Relaxed crystal structures

Sc2GeSe4 (Fd-3m), relaxed in r2SCANh:
{"group": "Fd-3m", "origin": 2, "cell": {"a": 11.307}, "sites": [["Sc", "16c", 0, 0, 0], ["Ge", "8b", 0.375, 0.375, 0.375], ["Se", "32e", 0.2396, 0.2396, 0.2396]]}
